Relaxed structures from a DFT study of the gas-phase ligand exchange SiH3N(CH3)2 + BH3 → SiH4 + BH2N(CH3)2

They can include metastable forms and fragments. Learned potentials proposed many of the starting structures.

The reactants' complex (1 B, 2 C, 12 H, 1 N and 1 Si atoms, singlet), relaxed in ωB97X-D3(BJ):
17
pbc="F F F"
C 0.391 1.489 -0.037
H 0.932 1.637 -0.981
H -0.499 2.139 -0.008
H 1.066 1.746 0.792
N 0.012 0.065 0.086
C -0.717 -0.163 1.353
H -0.052 0.087 2.191
H -0.982 -1.226 1.428
H -1.628 0.456 1.401
Si -0.98 -0.453 -1.32
H -1.353 -1.869 -1.14
H -2.202 0.396 -1.297
H -0.218 -0.198 -2.557
B 1.356 -0.883 0.031
H 2.035 -0.547 0.984
H 1.885 -0.644 -1.039
H 0.954 -2.03 0.112
